Relaxed structures: amorphous Nb0.5Zr0.5O1.64N0.41 on 4H-SiC

The learned potential PET-MAD made the insulator by melting and quenching. DFT then relaxed each cell, the stacks only partly.

A periodic stack with two interfaces, and hydrogen caps where the channel is cut (C120H24N16Nb16O60Si120Zr16), relaxed in r2SCAN:
372
Lattice="9.2284 5.328 0 -9.2284 5.328 0 0 0 46.1733" pbc="T T T"
Si -3.068 5.308 0.004
Si 3.088 5.318 0.032
Si 6.122 5.326 0.006
Si -6.139 5.359 0.05
Si -1.541 7.977 0.033
Si -0.003 10.645 0.001
Si -4.609 2.68 0.078
Si -4.611 7.983 0.083
C -3.063 1.773 0.616
C 0.007 1.78 0.562
C -1.516 4.425 0.578
C 7.676 4.437 0.609
C -7.687 4.454 0.626
C 1.539 4.454 0.61
C -3.063 7.083 0.646
C 0.021 7.11 0.582
C 3.075 7.106 0.614
C 3.066 1.795 0.662
C 4.616 4.442 0.66
C -4.607 4.455 0.66
Si -3.068 1.774 2.508
Si 0.003 1.779 2.479
Si 3.067 1.78 2.523
Si -7.691 4.442 2.51
Si -4.611 4.446 2.53
Si -1.531 4.433 2.489
Si 1.536 4.44 2.502
Si 4.614 4.442 2.53
Si 7.686 4.44 2.511
Si -3.073 7.095 2.524
Si 0.008 7.103 2.494
Si 3.072 7.104 2.51
C -1.538 0.888 3.142
C 1.538 0.888 3.142
C -6.152 3.552 3.142
C -3.076 3.552 3.142
C 0 3.552 3.142
C 3.076 3.552 3.142
C 6.152 3.552 3.142
C -4.614 6.216 3.142
C -1.538 6.216 3.142
C 1.538 6.216 3.142
C 4.614 6.216 3.142
C 0 8.88 3.142
Si -1.538 0.888 5.036
Si 1.538 0.888 5.036
Si -6.152 3.552 5.036
Si -3.076 3.552 5.036
Si 0 3.552 5.036
Si 3.076 3.552 5.036
Si 6.152 3.552 5.036
Si -4.614 6.216 5.036
Si -1.538 6.216 5.036
Si 1.538 6.216 5.036
Si 4.614 6.216 5.036
Si 0 8.88 5.036
C -3.076 1.776 5.666
C 0 1.776 5.666
C 3.076 1.776 5.666
C -7.69 4.44 5.666
C -4.614 4.44 5.666
C -1.538 4.44 5.666
C 1.538 4.44 5.666
C 4.614 4.44 5.666
C 7.69 4.44 5.666
C -3.076 7.104 5.666
C 0 7.104 5.666
C 3.076 7.104 5.666
Si -3.076 1.776 7.554
Si 0 1.776 7.554
Si 3.076 1.776 7.554
Si -7.69 4.44 7.554
Si -4.614 4.44 7.554
Si -1.538 4.44 7.554
Si 1.538 4.44 7.554
Si 4.614 4.44 7.554
Si 7.69 4.44 7.554
Si -3.076 7.104 7.554
Si 0 7.104 7.554
Si 3.076 7.104 7.554
C 0 0 8.178
C -4.614 2.664 8.178
C -1.538 2.664 8.178
C 1.538 2.664 8.178
C 4.614 2.664 8.178
C -6.152 5.328 8.178
C -3.076 5.328 8.178
C 0 5.328 8.178
C 3.076 5.328 8.178
C 6.152 5.328 8.178
C -1.538 7.992 8.178
C 1.538 7.992 8.178
Si 0 0 10.071
Si -4.614 2.664 10.071
Si -1.538 2.664 10.071
Si 1.538 2.664 10.071
Si 4.614 2.664 10.071
Si -6.152 5.328 10.071
Si -3.076 5.328 10.071
Si 0 5.328 10.071
Si 3.076 5.328 10.071
Si 6.152 5.328 10.071
Si -1.538 7.992 10.071
Si 1.538 7.992 10.071
C -3.076 1.776 10.702
C 0 1.776 10.702
C 3.076 1.776 10.702
C -7.69 4.44 10.702
C -4.614 4.44 10.702
C -1.538 4.44 10.702
C 1.538 4.44 10.702
C 4.614 4.44 10.702
C 7.69 4.44 10.702
C -3.076 7.104 10.702
C 0 7.104 10.702
C 3.076 7.104 10.702
H -3.076 1.776 11.772
H 0 1.776 11.772
H 3.076 1.776 11.772
H -7.69 4.44 11.772
H -4.614 4.44 11.772
H -1.538 4.44 11.772
H 1.538 4.44 11.772
H 4.614 4.44 11.772
H 7.69 4.44 11.772
H -3.076 7.104 11.772
H 0 7.104 11.772
H 3.076 7.104 11.772
H -3.076 1.776 15.632
H 0 1.776 15.632
H 3.076 1.776 15.632
H -7.69 4.44 15.632
H -4.614 4.44 15.632
H -1.538 4.44 15.632
H 1.538 4.44 15.632
H 4.614 4.44 15.632
H 7.69 4.44 15.632
H -3.076 7.104 15.632
H 0 7.104 15.632
H 3.076 7.104 15.632
C -3.076 1.776 16.702
C 0 1.776 16.702
C 3.076 1.776 16.702
C -7.69 4.44 16.702
C -4.614 4.44 16.702
C -1.538 4.44 16.702
C 1.538 4.44 16.702
C 4.614 4.44 16.702
C 7.69 4.44 16.702
C -3.076 7.104 16.702
C 0 7.104 16.702
C 3.076 7.104 16.702
Si 0 0 17.333
Si -4.614 2.664 17.333
Si -1.538 2.664 17.333
Si 1.538 2.664 17.333
Si 4.614 2.664 17.333
Si -6.152 5.328 17.333
Si -3.076 5.328 17.333
Si 0 5.328 17.333
Si 3.076 5.328 17.333
Si 6.152 5.328 17.333
Si -1.538 7.992 17.333
Si 1.538 7.992 17.333
C 0 0 19.227
C -4.614 2.664 19.227
C -1.538 2.664 19.227
C 1.538 2.664 19.227
C 4.614 2.664 19.227
C -6.152 5.328 19.227
C -3.076 5.328 19.227
C 0 5.328 19.227
C 3.076 5.328 19.227
C 6.152 5.328 19.227
C -1.538 7.992 19.227
C 1.538 7.992 19.227
Si -3.076 1.776 19.85
Si 0 1.776 19.85
Si 3.076 1.776 19.85
Si -7.69 4.44 19.85
Si -4.614 4.44 19.85
Si -1.538 4.44 19.85
Si 1.538 4.44 19.85
Si 4.614 4.44 19.85
Si 7.69 4.44 19.85
Si -3.076 7.104 19.85
Si 0 7.104 19.85
Si 3.076 7.104 19.85
C -3.076 1.776 21.738
C 0 1.776 21.738
C 3.076 1.776 21.738
C -7.69 4.44 21.738
C -4.614 4.44 21.738
C -1.538 4.44 21.738
C 1.538 4.44 21.738
C 4.614 4.44 21.738
C 7.69 4.44 21.738
C -3.076 7.104 21.738
C 0 7.104 21.738
C 3.076 7.104 21.738
Si -1.538 0.888 22.369
Si 1.538 0.888 22.369
Si -6.152 3.552 22.369
Si -3.076 3.552 22.369
Si 0 3.552 22.369
Si 3.076 3.552 22.369
Si 6.152 3.552 22.369
Si -4.614 6.216 22.369
Si -1.538 6.216 22.369
Si 1.538 6.216 22.369
Si 4.614 6.216 22.369
Si 0 8.88 22.369
C -1.538 0.888 24.262
C 1.538 0.888 24.262
C -6.152 3.552 24.262
C -3.076 3.552 24.262
C 0 3.552 24.262
C 3.076 3.552 24.262
C 6.152 3.552 24.262
C -4.614 6.216 24.262
C -1.538 6.216 24.262
C 1.538 6.216 24.262
C 4.614 6.216 24.262
C 0 8.88 24.262
Si -3.07 1.782 24.896
Si -0.002 1.758 24.925
Si -7.697 4.444 24.931
Si -4.615 4.446 24.902
Si -1.549 4.437 24.89
Si 1.533 4.428 24.866
Si 4.622 4.437 24.864
Si 7.701 4.447 24.893
Si -6.152 7.092 24.911
Si -3.08 7.096 24.877
Si -0.01 7.111 24.882
Si 3.074 7.111 24.869
C -3.093 7.095 26.742
C -0.009 1.74 26.823
C -3.084 1.782 26.766
C -1.559 4.434 26.765
C 1.524 4.413 26.803
C 4.624 4.438 26.811
C 7.69 4.44 26.76
C -4.632 4.453 26.779
C -6.156 7.095 26.803
C -0.026 7.113 26.752
C 3.059 7.106 26.811
C 1.534 9.759 26.855
Si 3.066 5.317 27.089
Si -1.589 8.002 27.348
Si -4.599 2.68 27.435
Si -1.541 2.66 27.427
Si -3.096 5.334 27.396
Si -0.034 5.342 27.359
Si 6.187 5.351 27.398
Si -4.611 7.966 27.408
Si 1.495 7.973 27.427
Si 1.527 2.609 27.464
Si -6.154 5.325 27.484
Si -0.023 10.608 27.552
O -0.06 5.332 28.951
O 6.339 5.412 29.006
O -4.485 7.992 29.02
O -1.69 8.049 28.99
O 1.536 2.503 29.072
N -4.649 2.842 29.098
O -6.136 5.378 29.149
O -3.124 5.395 29.059
O 1.348 7.895 29.066
N -1.531 2.667 29.154
N -0.087 10.462 29.344
Nb -1.647 1.073 30.182
Zr -0.086 8.446 30.244
Nb -4.62 4.181 30.329
Zr -1.341 4.578 30.307
Nb -3.37 7.398 30.516
Zr 1.829 1.202 30.598
N -1.557 6.729 31.118
O -3.023 3.899 31.253
O -4.619 6.216 31.309
N -0.15 1.442 31.536
O 2.698 2.85 31.464
O -6.008 3.689 31.521
O 6.335 6.218 31.58
N 0.103 4.7 31.738
N 5.632 3.41 31.784
O 3.475 5.856 31.81
O 0.555 8.279 32.229
Zr 2.07 4.479 32.419
Nb 5.218 5.041 32.698
Nb -0.452 6.258 32.692
N -7.165 6.118 32.785
Zr 2.946 7.62 32.873
Nb 0.416 1.368 33.346
Zr -5.391 7.277 33.251
O 1.417 6.272 33.487
N 3.73 4.07 33.769
O -1.391 7.951 33.818
O 4.645 7.201 33.869
O 0.989 3.192 33.98
O 6.307 5.095 34.21
N -1.32 5.347 34.157
O -3.738 6.577 34.218
Nb 0.37 8.726 34.445
O 2.196 8.691 34.445
O -0.071 10.494 34.535
O -1.498 2.242 34.701
O 3.105 1.941 35.159
Nb -2.217 6.853 35.17
Zr -0.463 3.88 35.324
Zr 5.914 6.761 35.283
Zr 3.079 3.758 35.778
O -0.099 7.71 35.986
O 1.319 4.831 36.293
O 4.585 5.486 36.464
O -3.022 7.786 36.649
O -1.525 5.489 36.701
O -3.474 2.674 36.968
O -0.847 3.191 37.191
Zr 0.397 6.265 37.498
N 3.741 3.234 37.747
Nb -2.446 3.926 37.836
O -3.878 5.366 37.927
Nb 4.393 4.898 38.327
Nb -3.919 7.189 38.278
O 1.293 7.549 38.564
O 5.825 4.218 39.261
O 0.102 5.382 39.37
O 3.138 5.792 39.354
O -2.32 7.249 39.353
O -2.039 3.516 39.598
O -4.752 7.367 40.058
Zr 1.575 6.765 40.437
Nb -0.72 4.303 40.858
Nb -3.222 8.131 40.908
O 1.611 8.479 41.404
N 0.532 3.301 41.84
O 0.112 5.872 41.908
O -1.482 8.031 41.947
N 5.71 4.407 42.006
O 8.236 5.776 42.119
N 2.721 5.947 42.135
N -2.116 4.472 42.151
O 5.408 7.094 42.345
O -4.983 4.285 42.449
O -3.674 6.882 42.376
O 3.248 3.608 42.526
O -7.356 6.009 42.481
Nb 4.429 5.456 42.928
Zr -6.935 4.059 42.993
Nb -3.486 3.423 43.137
Nb 1.56 4.607 43.066
Zr 0.16 1.683 43.171
Zr 7.486 4.382 43.2
Zr -1.676 6.3 43.161
Zr -5.642 7.071 43.217
O -1.575 2.576 44.403
N 1.583 2.799 44.367
O 0.055 5.37 44.44
O -2.994 5.224 44.521
O 6.032 5.269 44.511
O 9.115 5.264 44.516
O -1.574 7.936 44.548
O 1.634 8.184 44.49
O -4.555 2.752 44.632
O 3.114 5.258 44.553
O -6.094 5.442 44.596
O -4.607 7.939 44.651
Si -1.537 2.646 46.07
Si 1.562 2.695 46.089
Si 0.021 5.331 46.125
Si 1.562 8.028 46.115

A periodic stack with two interfaces, and hydrogen caps where the channel is cut (C120H24N16Nb16O60Si120Zr16), relaxed in r2SCAN:
372
Lattice="9.2284 5.328 0 -9.2284 5.328 0 0 0 43.5271" pbc="T T T"
Si 1.568 2.631 0.01
Si -4.65 2.685 0.005
Si -3.084 5.267 0.016
Si 3.071 5.311 0.045
Si 6.144 5.313 0.049
Si -1.568 7.967 0.082
C 0.003 1.739 0.575
C -4.639 4.433 0.645
C -1.544 4.39 0.626
C 1.546 4.407 0.636
C 4.611 4.406 0.619
C -6.13 7.095 0.611
C -0.009 7.064 0.597
C 3.055 7.099 0.622
C 6.126 7.107 0.612
C 1.546 9.761 0.55
C -3.076 7.055 0.65
C -1.549 9.747 0.672
Si -3.08 1.783 2.508
Si 0 1.767 2.493
Si -7.685 4.44 2.48
Si -4.622 4.439 2.514
Si -1.54 4.428 2.508
Si 1.54 4.432 2.516
Si 4.613 4.429 2.514
Si -6.146 7.101 2.505
Si -3.079 7.094 2.525
Si 0.001 7.094 2.505
Si 3.071 7.108 2.514
Si -1.537 9.766 2.531
C -1.538 0.888 3.142
C 1.538 0.888 3.142
C -6.152 3.552 3.142
C -3.076 3.552 3.142
C 0 3.552 3.142
C 3.076 3.552 3.142
C 6.152 3.552 3.142
C -4.614 6.216 3.142
C -1.538 6.216 3.142
C 1.538 6.216 3.142
C 4.614 6.216 3.142
C 0 8.88 3.142
Si -1.538 0.888 5.036
Si 1.538 0.888 5.036
Si -6.152 3.552 5.036
Si -3.076 3.552 5.036
Si 0 3.552 5.036
Si 3.076 3.552 5.036
Si 6.152 3.552 5.036
Si -4.614 6.216 5.036
Si -1.538 6.216 5.036
Si 1.538 6.216 5.036
Si 4.614 6.216 5.036
Si 0 8.88 5.036
C -3.076 1.776 5.666
C 0 1.776 5.666
C 3.076 1.776 5.666
C -7.69 4.44 5.666
C -4.614 4.44 5.666
C -1.538 4.44 5.666
C 1.538 4.44 5.666
C 4.614 4.44 5.666
C 7.69 4.44 5.666
C -3.076 7.104 5.666
C 0 7.104 5.666
C 3.076 7.104 5.666
Si -3.076 1.776 7.554
Si 0 1.776 7.554
Si 3.076 1.776 7.554
Si -7.69 4.44 7.554
Si -4.614 4.44 7.554
Si -1.538 4.44 7.554
Si 1.538 4.44 7.554
Si 4.614 4.44 7.554
Si 7.69 4.44 7.554
Si -3.076 7.104 7.554
Si 0 7.104 7.554
Si 3.076 7.104 7.554
C 0 0 8.178
C -4.614 2.664 8.178
C -1.538 2.664 8.178
C 1.538 2.664 8.178
C 4.614 2.664 8.178
C -6.152 5.328 8.178
C -3.076 5.328 8.178
C 0 5.328 8.178
C 3.076 5.328 8.178
C 6.152 5.328 8.178
C -1.538 7.992 8.178
C 1.538 7.992 8.178
Si 0 0 10.071
Si -4.614 2.664 10.071
Si -1.538 2.664 10.071
Si 1.538 2.664 10.071
Si 4.614 2.664 10.071
Si -6.152 5.328 10.071
Si -3.076 5.328 10.071
Si 0 5.328 10.071
Si 3.076 5.328 10.071
Si 6.152 5.328 10.071
Si -1.538 7.992 10.071
Si 1.538 7.992 10.071
C -3.076 1.776 10.702
C 0 1.776 10.702
C 3.076 1.776 10.702
C -7.69 4.44 10.702
C -4.614 4.44 10.702
C -1.538 4.44 10.702
C 1.538 4.44 10.702
C 4.614 4.44 10.702
C 7.69 4.44 10.702
C -3.076 7.104 10.702
C 0 7.104 10.702
C 3.076 7.104 10.702
H -3.076 1.776 11.772
H 0 1.776 11.772
H 3.076 1.776 11.772
H -7.69 4.44 11.772
H -4.614 4.44 11.772
H -1.538 4.44 11.772
H 1.538 4.44 11.772
H 4.614 4.44 11.772
H 7.69 4.44 11.772
H -3.076 7.104 11.772
H 0 7.104 11.772
H 3.076 7.104 11.772
H -3.076 1.776 15.632
H 0 1.776 15.632
H 3.076 1.776 15.632
H -7.69 4.44 15.632
H -4.614 4.44 15.632
H -1.538 4.44 15.632
H 1.538 4.44 15.632
H 4.614 4.44 15.632
H 7.69 4.44 15.632
H -3.076 7.104 15.632
H 0 7.104 15.632
H 3.076 7.104 15.632
C -3.076 1.776 16.702
C 0 1.776 16.702
C 3.076 1.776 16.702
C -7.69 4.44 16.702
C -4.614 4.44 16.702
C -1.538 4.44 16.702
C 1.538 4.44 16.702
C 4.614 4.44 16.702
C 7.69 4.44 16.702
C -3.076 7.104 16.702
C 0 7.104 16.702
C 3.076 7.104 16.702
Si 0 0 17.333
Si -4.614 2.664 17.333
Si -1.538 2.664 17.333
Si 1.538 2.664 17.333
Si 4.614 2.664 17.333
Si -6.152 5.328 17.333
Si -3.076 5.328 17.333
Si 0 5.328 17.333
Si 3.076 5.328 17.333
Si 6.152 5.328 17.333
Si -1.538 7.992 17.333
Si 1.538 7.992 17.333
C 0 0 19.227
C -4.614 2.664 19.227
C -1.538 2.664 19.227
C 1.538 2.664 19.227
C 4.614 2.664 19.227
C -6.152 5.328 19.227
C -3.076 5.328 19.227
C 0 5.328 19.227
C 3.076 5.328 19.227
C 6.152 5.328 19.227
C -1.538 7.992 19.227
C 1.538 7.992 19.227
Si -3.076 1.776 19.85
Si 0 1.776 19.85
Si 3.076 1.776 19.85
Si -7.69 4.44 19.85
Si -4.614 4.44 19.85
Si -1.538 4.44 19.85
Si 1.538 4.44 19.85
Si 4.614 4.44 19.85
Si 7.69 4.44 19.85
Si -3.076 7.104 19.85
Si 0 7.104 19.85
Si 3.076 7.104 19.85
C -3.076 1.776 21.738
C 0 1.776 21.738
C 3.076 1.776 21.738
C -7.69 4.44 21.738
C -4.614 4.44 21.738
C -1.538 4.44 21.738
C 1.538 4.44 21.738
C 4.614 4.44 21.738
C 7.69 4.44 21.738
C -3.076 7.104 21.738
C 0 7.104 21.738
C 3.076 7.104 21.738
Si -1.538 0.888 22.369
Si 1.538 0.888 22.369
Si -6.152 3.552 22.369
Si -3.076 3.552 22.369
Si 0 3.552 22.369
Si 3.076 3.552 22.369
Si 6.152 3.552 22.369
Si -4.614 6.216 22.369
Si -1.538 6.216 22.369
Si 1.538 6.216 22.369
Si 4.614 6.216 22.369
Si 0 8.88 22.369
C -1.538 0.888 24.262
C 1.538 0.888 24.262
C -6.152 3.552 24.262
C -3.076 3.552 24.262
C 0 3.552 24.262
C 3.076 3.552 24.262
C 6.152 3.552 24.262
C -4.614 6.216 24.262
C -1.538 6.216 24.262
C 1.538 6.216 24.262
C 4.614 6.216 24.262
C 0 8.88 24.262
Si -3.079 1.777 24.888
Si 0.003 1.782 24.912
Si 3.078 1.777 24.902
Si -7.687 4.449 24.883
Si -4.615 4.438 24.924
Si -1.538 4.439 24.895
Si 1.536 4.439 24.879
Si 4.624 4.443 24.879
Si -3.076 7.104 24.898
Si -0.009 7.103 24.887
Si 3.077 7.112 24.867
Si -1.53 9.771 24.894
C 3.069 7.134 26.741
C -3.083 1.786 26.772
C 0.006 1.811 26.836
C 3.09 1.795 26.797
C -1.536 4.449 26.78
C -7.675 4.477 26.75
C 1.546 4.46 26.758
C 4.647 4.467 26.766
C 7.721 4.461 26.79
C -3.081 7.121 26.811
C -0.024 7.112 26.774
C -4.613 4.443 26.872
Si 3.091 5.356 27.28
Si 1.513 8.029 27.339
Si 0.04 0.032 27.411
Si -1.567 2.673 27.421
Si 1.566 2.707 27.447
Si 4.616 2.701 27.389
Si -3.06 5.343 27.442
Si 0.011 5.336 27.403
Si 6.2 5.357 27.417
Si -1.546 8.018 27.405
Si 4.606 7.967 27.426
Si -6.162 5.354 27.469
O 3.129 5.405 28.929
O -0.012 5.256 29.039
N 1.416 8.065 29.028
O -1.749 2.698 29.067
O 4.652 2.856 29.06
O -9.071 5.361 29.075
O -6.281 5.44 29.097
O -2.926 5.37 29.085
O 6.331 5.42 29.05
O 4.53 7.721 29.097
O -1.6 8.133 29.083
N 1.75 2.793 29.169
Zr -1.521 4.503 30.162
Zr 2.664 7.003 30.174
Zr 0.055 8.981 30.237
Nb 2.944 3.778 30.28
Zr -7.41 6.332 30.516
Zr 5.853 6.851 30.504
Nb -3.213 8.502 30.547
O 5.01 4.627 31.08
N 3.157 2.379 31.43
O 2.213 5.277 31.372
O 0.288 2.277 31.524
N -2.607 3.188 31.48
O -1.531 8.802 31.526
O 4.159 7.092 31.593
O -8.693 5.079 31.669
N 1.346 7.832 31.806
N -3.438 7.206 31.867
O -1.409 5.456 31.997
O -6.284 5.207 32.189
Nb -5.049 6.566 32.841
O 7.306 6.057 32.985
Zr -1.422 7.31 32.997
Nb -0.283 1.632 33.129
Nb -2.466 4.02 33.148
Nb 1.524 9.211 33.103
Zr 2.849 6.33 33.157
N -3.918 5.232 33.95
O -3.575 2.673 33.955
N -0.799 3.306 34.028
O 4.38 5.432 34.023
N 2.91 8.288 34.147
O -0.055 8.753 34.082
O 1.198 0.909 34.169
N 3.687 2.308 34.307
O -0.321 6.17 34.366
O 2.012 5.002 34.471
O -2.404 7.672 34.648
Zr 6.242 6.047 34.858
Nb -4.805 3.619 35.301
Nb 0.3 4.455 35.391
O -1.173 0.764 35.75
Nb 2.299 1.53 35.746
Nb 3.68 4.245 35.666
Zr -3.82 6.651 35.815
O 5.539 4.458 35.933
Zr -0.549 7.534 36.008
N -5.878 5.304 36.097
O 5.399 7.371 36.151
N 1.627 3.353 36.297
O -3.311 4.758 36.492
O 3.957 2.486 36.704
N 0.103 5.698 36.84
O -0.984 3.282 36.939
O 0.872 8.74 36.93
O 3.458 8.397 36.983
O 3.186 5.337 37.1
O -2.212 7.054 37.095
O 1.129 0.772 37.275
Nb -0.761 1.539 37.474
Nb -6.985 4.37 37.816
Zr -1.985 5.117 38.117
O 6.808 6.29 38.138
Nb 1.55 4.84 38.241
Zr 5.025 7.568 38.193
N -3.062 3.592 39.148
O -0.28 4.708 39.172
O -5.815 5.797 39.176
N 1.903 3.367 39.339
O 1.976 6.306 39.341
O 3.448 8.534 39.423
O 1.069 9.637 39.394
O -0.483 1.734 39.48
O 4.822 3.115 39.503
O -3.097 6.184 39.575
O -0.847 7.475 39.66
N 4.849 6.259 39.822
O 7.39 4.283 39.899
Zr 3.204 2.1 40.344
Nb -2.851 7.939 40.325
Zr -4.418 4.605 40.446
Zr 6.975 6.227 40.383
Nb 3.318 6.824 40.627
Nb 0.011 8.792 40.626
Zr 0.09 3.413 40.662
O -1.5 2.475 41.826
O -5.975 5.517 41.803
O 1.406 7.964 41.819
O -0.168 10.418 41.843
O 1.648 2.593 41.87
O -4.819 2.806 41.871
O 0.015 4.984 41.914
O -3.159 5.14 41.939
O 3.078 5.449 41.939
O -4.44 7.858 41.851
O 6.165 5.355 41.973
O -1.626 7.996 41.97
Si -6.123 5.347 43.442
Si -1.552 2.617 43.495
Si -0.007 5.254 43.513
Si -4.571 7.951 43.517
Si 1.511 7.97 43.505
Si -0.033 10.599 43.482
